Relaxed surfaces of Sc3GaO6 (R-3)

Miller indices refer to the conventional cell with roughly a = 8.7 Å, c = 10.4 Å. A slab's termination, or an adsorbate's site, needn't be the most stable one. Unless it was free, the lattice is the bulk crystal's, which may come from another functional.

A (21-34) slab (12 Ga, 72 O and 36 Sc atoms), relaxed in r2SCAN:
120
Lattice="6.1055 0 0 0.3941 19.4894 0 0 0 25.3744" pbc="T T F"
O 4.225 15.397 7.504
O 5.573 17.639 7.622
O 1.119 5.349 7.695
Sc 4.434 8.585 7.746
O 5.917 10.066 7.73
O 5.808 2.046 7.943
O 2.551 8.013 7.87
O 2.578 12.246 7.924
Sc 3.567 17.435 7.942
Sc 0.632 11.851 8.043
Ga 6.005 15.842 8.018
O 3.644 19.433 7.973
O 3.297 4.098 8.12
Ga 2.872 5.952 8.111
O 4.679 6.665 8.13
O 0.5 13.941 8.194
Sc 2.675 14.329 8.168
Sc 5.341 0.126 8.306
Sc 1.248 3.357 8.318
O 1.807 16.251 8.291
Sc 4.331 2.902 9.27
Sc 6.224 6.099 9.291
O 3.965 9.619 9.455
O 5.376 11.93 9.588
O 1.177 19.06 9.593
O 2.278 2.184 9.686
O 6.067 4.068 9.737
Sc 3.325 11.641 9.715
Ga 2.628 0.272 9.786
Ga 5.806 10.008 9.83
O 2.217 6.32 9.901
Sc 2.286 8.435 9.865
O 3.435 13.814 9.935
O 5.821 15.88 9.942
O 0.22 8.175 10.035
O 3.461 17.694 9.979
O 4.535 0.828 10.102
O 1.546 10.607 10.055
Sc 5.589 13.876 10.253
Sc 1.431 17.075 10.304
O 3.874 3.761 11.214
O 5.207 6.055 11.292
Sc 6.027 0.373 11.425
Sc 4.466 16.641 11.386
O 0.99 13.336 11.503
Sc 3.144 5.73 11.584
O 2.081 0.452 11.728
Ga 5.725 4.183 11.668
O 3.234 7.981 11.691
O 2.436 15.904 11.692
Sc 2.232 2.612 11.806
O 5.636 10.086 11.779
Ga 2.858 13.967 11.831
O 6.231 17.777 11.754
O 3.258 11.965 11.851
Sc 5.366 7.978 11.973
O 0.137 2.331 12.079
O 4.744 14.584 12.085
O 1.489 4.593 12.158
Sc 1.223 11.302 12.159
Sc 4.291 10.799 13.215
O 4.026 17.508 13.217
O 4.983 0.28 13.296
O 0.771 7.517 13.29
Sc 6.254 14.123 13.402
Ga 2.657 8.134 13.544
O 2.256 10.136 13.524
Sc 2.888 0 13.568
O 3.039 2.16 13.646
O 5.389 4.325 13.62
O 5.984 12.015 13.596
O 3.079 6.197 13.683
O 2.281 14.12 13.683
Ga 5.895 17.918 13.706
Sc 2.371 16.371 13.79
Sc 5.199 2.239 13.949
O 4.524 8.765 13.871
Sc 1.048 5.46 13.988
O 6.412 16.046 14.083
O 1.641 18.34 14.16
Sc 4.083 5.026 15.071
Sc 6.031 8.225 15.121
O 0.585 1.783 15.272
O 3.969 11.494 15.32
O 5.294 13.926 15.339
O 2.053 4.407 15.395
O 5.799 6.221 15.432
O 2.08 8.287 15.439
Ga 5.814 12.093 15.545
Sc 3.228 13.666 15.509
O 3.297 15.781 15.473
Ga 2.492 2.34 15.588
O 5.553 18.034 15.637
O 2.842 0.428 15.689
Sc 2.189 10.46 15.659
O 4.337 3.041 15.782
O 6.244 10.171 15.786
O 1.549 12.482 15.92
Sc 5.396 16.002 16.083
Sc 1.183 19.199 16.105
Sc 5.885 2.486 17.069
O 3.707 5.85 17.084
Sc 4.266 18.744 17.057
Sc 2.839 7.773 17.207
O 5.014 8.16 17.18
O 0.836 15.436 17.244
Sc 4.883 10.25 17.331
Ga 2.642 16.149 17.264
O 2.217 18.003 17.255
O 5.418 0.566 17.431
O 1.871 2.668 17.402
Sc 1.947 4.666 17.432
Ga 5.615 6.26 17.357
O 2.936 9.855 17.451
O 2.963 14.088 17.505
O 5.703 12.035 17.644
Sc 1.081 13.516 17.629
O 4.395 16.752 17.68
O 6.047 4.462 17.753
O 1.289 6.704 17.871

A (21-31) slab (8 Ga, 48 O and 24 Sc atoms), relaxed in r2SCAN with the first 32 atoms held:
80
Lattice="6.1055 0 0 -0.5912 13.462 0 0 0 25.8189" pbc="T T F"
Sc 3.117 4.859 10.967
Sc 1.046 7.349 10.975
Ga 2.856 1.152 11.125
Sc 4.074 8.418 11.275
Sc 2.003 10.908 11.283
Sc 5.004 13.064 11.44
O -0.072 11.188 11.55
O 2.846 12.753 11.564
O 0.979 0.963 11.789
O 1.473 5.574 12.035
O 2.053 8.833 11.962
O 5.397 7.079 12.175
Ga 5.711 5.163 12.507
O -0.08 3.248 12.84
O 3.844 4.753 12.979
O 3.264 1.494 13.052
O 4.338 9.363 13.226
O 1.88 11.036 13.451
O 4.798 12.601 13.464
Sc -0.278 10.725 13.574
Sc 1.243 1.909 13.739
Sc 2.723 12.881 13.731
Ga 2.462 9.174 13.889
Sc 4.271 2.978 14.04
Sc 2.2 5.468 14.048
Sc 5.201 7.624 14.205
O 0.125 5.748 14.315
O 3.043 7.312 14.328
O 0.585 8.985 14.553
O 2.25 3.393 14.727
O 1.67 0.133 14.8
O 5.594 1.639 14.939
O 3.807 1.998 7.517
O 2.739 12.201 7.569
O 4.605 6.801 7.792
O 2.08 8.432 7.821
O 5.028 9.929 7.887
Sc -0.048 8.155 8.1
Sc 3.033 10.226 8.18
Sc 0.953 12.602 8.351
Sc 4.235 0.424 8.49
Ga 2.822 6.741 8.458
Sc 2.424 2.939 8.551
O 0.426 3.298 8.68
Sc 5.444 5.006 8.703
O 3.263 4.783 8.75
O 0.879 6.387 8.955
O 2.309 0.69 9.265
O 1.268 10.896 9.29
O 5.212 12.559 9.25
Ga 5.492 10.584 9.715
O -0.278 8.655 10.064
O 3.652 10.194 10.174
O 3.08 6.939 10.337
O 4.713 1.345 10.413
O 2.31 2.996 10.646
O 5.2 4.586 10.66
Sc 0.123 2.702 10.764
Ga 5.327 13.183 15.343
O -0.447 11.283 15.603
O 2.912 9.573 15.735
O 3.474 12.792 15.704
O 4.47 3.9 16.072
O 2.105 5.569 16.23
O 4.899 7.244 16.2
Sc 2.882 7.424 16.4
Ga 2.583 3.554 16.595
Sc -0.074 5.251 16.592
Sc 0.937 10.071 16.613
Sc 2.383 0.037 16.815
Sc 3.901 10.918 16.775
Sc 5.423 2.118 16.938
O 0.357 0.366 17.104
O 3.314 1.829 17.183
O 0.807 3.435 17.199
O 1.431 8.277 17.485
O 2.047 11.536 17.452
O 5.208 9.609 17.712
Ga -0.334 7.832 17.845
O 5.721 6.112 18.335

A (11-23) slab (8 Ga, 48 O and 24 Sc atoms), relaxed in r2SCAN with the first 32 atoms held:
80
Lattice="6.1055 0 0 0.1971 13.8261 0 0 0 25.4634" pbc="T T F"
O 3.264 5.128 10.698
O 5.594 3.244 10.88
O 5.389 13.018 11.043
Sc 1.243 4.449 11.126
O 3.24 1.095 11.157
O 4.041 10.742 11.263
Sc 3.314 12.757 11.329
Sc 5.398 1.225 11.466
Ga 5.908 11.223 11.664
Sc 0.116 7.394 11.861
Sc 2.398 9.689 11.999
O 1.67 11.703 12.064
Sc 4.271 4.17 12.201
O 2.274 7.524 12.17
O 0.322 9.427 12.284
O 6.026 5.375 12.447
O 2.25 3.491 12.63
O 0.782 0.904 12.834
Ga 2.659 1.571 13.01
O 4.535 2.239 13.185
O 3.264 13.477 13.389
O 5.594 11.593 13.572
O 5.192 7.541 13.735
O 3.24 9.445 13.849
Sc 1.243 12.798 13.818
O 3.844 5.266 13.955
Sc 3.117 7.28 14.02
Sc 5.398 9.574 14.158
Ga 5.711 5.746 14.355
Sc 6.025 1.918 14.553
Sc 2.2 4.212 14.69
O 1.473 6.226 14.756
O 1.273 11.887 7.555
Ga 3.047 12.225 8.009
O 4.521 13.235 7.997
O 3.389 10.417 8.091
O 5.959 8.581 8.245
O 5.375 4.693 8.369
O 3.433 6.535 8.508
Sc 1.346 9.929 8.458
O 3.984 2.511 8.608
Sc 3.345 4.509 8.712
Sc 5.5 6.713 8.814
Sc 6.224 12.911 8.937
Ga 5.801 2.95 8.984
Sc 2.483 1.385 9.328
O 1.624 3.407 9.29
O 0.306 1.162 9.415
Sc 4.495 9.576 9.472
O 2.349 13.116 9.597
O 6.175 10.862 9.734
O 2.393 8.961 9.998
O 0.949 6.347 10.185
Ga 2.793 7.08 10.248
O 4.708 7.68 10.536
O 2.041 2.01 14.847
Sc 4.298 12.505 14.873
O 0.06 3.938 15.017
O 5.995 13.771 15.112
O 2.265 11.922 15.326
O 0.814 9.278 15.522
Ga 2.692 9.942 15.686
O 4.565 10.628 15.867
O 3.114 8.054 15.998
O 3.075 3.775 16.49
Sc 2.872 1.653 16.619
O 5.388 6.022 16.555
O 5.074 2.015 16.693
Sc 4.98 4.035 16.654
Sc 1.127 7.331 16.725
O 3.942 13.57 16.784
Ga 5.668 0.164 17.016
Sc 6.157 10.262 17.182
Sc 2.224 12.434 17.32
O 1.352 0.701 17.452
Sc 4.094 7.324 17.513
O 2.14 10.447 17.499
O 0.211 12.291 17.663
O 5.747 8.441 17.865
O 2.347 6.665 18.055

A (0001) slab (12 Ga, 72 O and 36 Sc atoms), relaxed in r2SCAN:
120
Lattice="8.7727 0 0 0 15.1948 0 0 0 25.1281" pbc="T T F"
Ga 0.011 0.009 7.648
O 1.731 4.801 8.245
O 3.253 11.248 8.16
O 6.144 12.407 8.215
O 3.75 14.26 8.237
O 7.156 0.218 8.316
O 7.676 3.695 8.279
O 8.114 6.764 8.254
O 1.001 1.294 8.36
O 0.629 13.702 8.366
O 5.029 6.062 8.711
O 2.698 7.794 8.725
O 5.377 8.941 8.681
Sc 5.121 0.381 8.901
Sc 2.163 3.029 8.926
Sc 1.513 11.791 8.915
Ga 4.376 12.568 8.91
Sc 5.86 4.322 9.033
Ga 8.753 5.142 9.008
Sc 6.495 10.512 9.005
Sc 0.741 7.952 9.08
Sc 3.109 5.955 9.43
Sc 6.45 7.347 9.402
Sc 3.566 9.488 9.394
Sc 7.929 2.127 9.516
Sc 7.366 13.405 9.497
Sc 2.238 14.85 9.521
O 3.416 1.304 9.613
O 5.891 2.224 9.636
O 3.837 3.903 9.641
O 1.494 9.937 9.65
O 8.249 11.616 9.633
O 7.8 9.005 9.663
O 0.71 3.311 10.23
O 5.007 11.191 10.23
O 2.585 12.906 10.194
O 5.53 14.167 10.2
O 7.122 5.258 10.271
O 1.013 6.337 10.283
Ga 4.379 2.514 10.883
Ga 8.771 10.155 10.872
O 8.032 1.536 11.531
O 3.393 6.197 11.534
O 6.09 7.424 11.525
O 3.693 9.166 11.503
O 7.792 13.805 11.517
O 1.698 15.044 11.501
O 0.582 8.682 12.025
O 4.959 1.11 12.121
O 2.872 2.719 12.095
O 5.357 3.748 12.051
O 7.221 10.381 12.05
O 0.933 11.35 12.098
Sc 0.806 3.007 12.217
Sc 6.619 5.458 12.209
Sc 1.397 6.737 12.223
Sc 5.126 10.61 12.185
Sc 2.209 12.979 12.204
Sc 5.781 14.387 12.198
Ga 0 0 12.564
Ga 4.386 7.597 12.564
Sc 2.992 0.807 12.93
Sc 6.564 2.216 12.924
Sc 3.647 4.585 12.943
Sc 7.375 8.458 12.905
Sc 2.154 9.737 12.919
Sc 7.966 12.188 12.911
O 7.84 3.845 13.03
O 5.901 12.476 13.033
O 3.814 14.085 13.007
O 1.552 4.814 13.078
O 8.191 6.513 13.103
O 3.416 11.447 13.078
O 7.075 0.151 13.627
O 0.981 1.39 13.611
O 5.079 6.029 13.625
O 2.682 7.771 13.603
O 5.38 8.997 13.594
O 0.741 13.659 13.597
Ga 4.393 12.681 14.245
Ga 0.001 5.04 14.256
O 7.76 8.858 14.845
O 3.243 1.028 14.928
O 6.187 2.289 14.934
O 3.766 4.004 14.899
O 1.651 9.937 14.857
O 8.063 11.883 14.898
O 0.524 3.579 15.495
O 7.278 5.258 15.478
O 0.972 6.19 15.465
O 4.936 11.292 15.487
O 2.881 12.971 15.492
O 5.357 13.891 15.515
Sc 6.535 0.345 15.607
Sc 1.407 1.79 15.631
Sc 0.843 13.068 15.612
Sc 5.206 5.707 15.734
Sc 2.323 7.848 15.726
Sc 5.664 9.24 15.698
Sc 8.031 7.243 16.048
Sc 2.278 4.683 16.123
Ga 0.019 10.053 16.12
Sc 2.913 10.873 16.095
Ga 4.396 2.627 16.218
Sc 7.259 3.404 16.213
Sc 6.61 12.165 16.202
Sc 3.652 14.814 16.227
O 3.396 6.253 16.447
O 6.075 7.401 16.403
O 3.743 9.133 16.417
O 8.144 1.493 16.762
O 1.097 11.5 16.849
O 7.772 13.901 16.768
O 1.616 14.976 16.812
O 5.023 0.934 16.891
O 2.629 2.788 16.913
O 0.659 8.43 16.874
O 7.042 10.394 16.883
O 5.52 3.946 16.968
Ga 8.762 15.186 17.48

A (12-32) slab (10 Ga, 60 O and 30 Sc atoms), relaxed in r2SCAN:
100
Lattice="8.494 0 0 -0.2833 10.6845 0 0 0 27.1562" pbc="T T F"
Sc 0.581 5.838 7.718
O 0.122 3.992 7.885
O 7.653 9.276 7.935
O 4.986 6.677 7.954
Sc 6.701 0.218 8.068
O 4.995 1.257 8.104
O 2.137 0.79 8.257
O 2.263 6.16 8.465
Sc 1.266 2.524 8.711
Ga 4.035 5.324 8.749
Sc 6.29 7.829 8.699
Ga 3.484 10.599 8.704
O 5.476 4.106 8.875
O 2.46 9.056 8.952
O 5.227 9.572 8.991
O 8.071 1.117 9.133
O 7.813 6.333 9.1
O 2.929 3.574 9.176
Sc 0.663 10.028 9.196
Sc 7.249 4.273 9.67
Sc 4.644 2.49 9.831
Sc 2.368 7.47 10.222
O 4.111 0.486 10.502
O 0.544 3.228 10.514
O 3.72 5.763 10.597
O 0.509 8.502 10.624
O 6.224 7.845 10.768
O 6.448 2.704 10.902
Ga 8.058 1.588 11.121
Sc 2.228 4.297 11.108
Ga 7.946 6.936 11.073
Sc 5.133 9.646 11.108
O 1.183 0.466 11.191
O 6.837 5.361 11.417
O 1.16 6.071 11.383
O 3.557 2.784 11.691
O 3.666 8.21 11.65
O 6.831 10.62 11.697
Sc 5.057 6.525 11.901
Sc 2.969 0.771 12.171
Sc 0.084 9.558 12.423
Sc 6.582 3.78 12.791
O 8.066 7.552 12.944
O 7.94 2.106 13.041
O 4.442 10.375 13.007
O 1.975 4.278 13.23
O 4.84 4.925 13.204
O 1.877 9.822 13.385
Sc 0.948 6.061 13.519
Sc 6.413 0.661 13.638
Ga 3.68 3.361 13.578
Ga 3.539 8.704 13.578
O 5.2 7.585 13.771
O 5.386 2.444 13.926
O 2.521 1.798 13.952
O 7.915 4.616 14.115
O 2.636 7.033 14.149
O 7.506 9.855 14.213
Sc 0.779 2.943 14.365
Sc 6.993 7.849 14.733
Sc 4.391 5.951 14.985
Sc 2.304 0.198 15.255
O 3.804 3.938 15.465
O 0.246 6.787 15.459
O 3.412 9.197 15.506
O 0.524 1.361 15.739
O 6.201 0.651 15.773
Sc 5.133 2.426 16.049
Ga 7.797 5.135 16.035
O 6.178 6.256 15.966
Sc 1.945 7.761 16.048
Ga 7.626 10.471 16.083
O 0.913 4.019 16.254
O 0.854 9.562 16.388
O 6.569 8.905 16.532
O 3.641 0.96 16.559
O 6.817 3.494 16.642
O 3.249 6.237 16.655
Sc 4.71 9.937 16.934
Sc 2.717 4.233 17.325
Sc 0.111 2.45 17.486
O 4.432 3.148 17.98
O 7.784 5.606 18.023
Sc 6.414 7.379 17.96
O 8.042 0.39 18.057
O 1.85 7.835 18.165
O 4.618 8.351 18.204
O 1.885 2.616 18.282
Ga 3.326 1.398 18.407
Sc 6.095 4.199 18.445
Ga 3.594 6.808 18.452
Sc 0.788 9.578 18.458
O 5.098 0.563 18.691
O 5.224 5.932 18.899
O 2.365 5.465 19.052
Sc 0.66 6.505 19.088
O 2.374 0.046 19.202
O 7.918 8.131 19.221
O 7.239 2.731 19.271
Sc 6.78 0.884 19.438
